Relaxed structures: In0.25Ga0.75As0.25Sb0.75/In0.4375Ga0.5625As0.75Sb0.25 on GaSb(001)

Each layer is strained to the substrate's lattice, and an alloy is one quasirandom cell.

A superlattice of the two layers (As26Ga31In17Sb22), relaxed in r2SCAN:
96
Lattice="8.6394 0 0 0 8.6394 0 0 0 35.6782" pbc="T T T"
Ga 4.264 4.289 0.809
Ga 0.045 4.372 0.816
In 4.476 0.078 0.895
In 8.48 8.617 0.907
As 2.183 4.401 2.218
Sb 6.447 4.332 2.34
Sb 2.177 8.559 2.407
As 6.452 0.017 2.589
In 2.235 2.293 3.845
Ga 2.266 6.351 3.817
Ga 6.399 2.132 3.9
Ga 6.37 6.527 3.858
As 4.327 6.452 5.28
Sb 8.631 6.454 5.268
As 4.401 2.172 5.374
Sb 8.561 2.173 5.412
Ga 4.369 4.338 6.679
Ga 4.341 8.606 6.694
Ga 8.6 4.359 6.844
Ga 8.628 8.591 6.84
Sb 2.196 4.394 8.214
Sb 6.448 4.337 8.32
Sb 2.195 8.553 8.27
Sb 6.456 8.628 8.376
In 2.165 2.175 9.886
Ga 6.463 2.219 9.893
Ga 2.181 6.449 9.858
Ga 6.465 6.433 9.886
Sb 0.002 6.395 11.403
Sb 4.322 6.383 11.401
Sb 4.397 2.278 11.517
Sb 8.554 2.267 11.526
In 4.421 8.611 13.032
Ga 0.063 4.375 13.14
Ga 4.262 4.375 13.108
In 8.51 8.611 13.104
As 2.199 4.425 14.543
Sb 6.449 4.34 14.642
Sb 2.183 8.557 14.633
As 6.424 8.625 14.703
Ga 6.379 2.044 16.091
In 2.276 2.268 16.115
Ga 2.263 6.398 16.113
Ga 6.387 6.591 16.099
Sb 8.62 6.542 17.536
As 4.353 6.551 17.527
As 4.44 2.066 17.634
Sb 8.543 2.063 17.591
In 4.477 4.344 19.031
Ga 4.348 8.592 19.026
In 8.458 4.312 19.164
Ga 8.637 8.612 19.172
As 2.197 8.572 20.427
As 6.46 8.62 20.502
Sb 2.171 4.391 20.592
As 6.44 4.312 20.787
Ga 6.449 2.079 21.995
Ga 6.527 6.545 21.955
Ga 2.1 6.624 21.957
In 2.205 2.026 22.059
As 8.633 6.604 23.316
As 8.525 2.039 23.374
Sb 4.314 6.506 23.433
As 4.448 2.13 23.5
Ga 8.589 -0.001 24.763
In 8.612 4.324 24.772
Ga 4.363 0.078 24.869
Ga 4.364 4.236 24.877
As 2.14 0.051 26.059
As 2.247 4.247 26.203
As 6.494 8.585 26.164
As 6.407 4.371 26.31
In 2.181 6.525 27.564
Ga 6.458 6.55 27.556
In 2.167 2.08 27.764
In 6.472 2.081 27.754
Sb 4.431 6.605 29.208
Sb 8.529 6.585 29.155
As 4.33 2.017 29.324
As 8.629 2.017 29.268
In 8.529 4.229 30.649
In 4.437 4.252 30.716
Ga 4.368 0.055 30.847
Ga 8.59 0.064 30.783
As 2.122 8.599 32.118
Sb 2.131 4.399 32.24
As 6.514 0.06 32.261
As 6.517 4.276 32.308
Ga 6.574 6.468 33.538
Ga 2.035 6.623 33.617
In 2.135 2.058 33.74
Ga 6.507 2.2 33.704
As 8.596 6.448 35.02
Sb 4.335 6.458 34.964
As 4.424 2.238 35.094
As 8.534 2.231 35.171
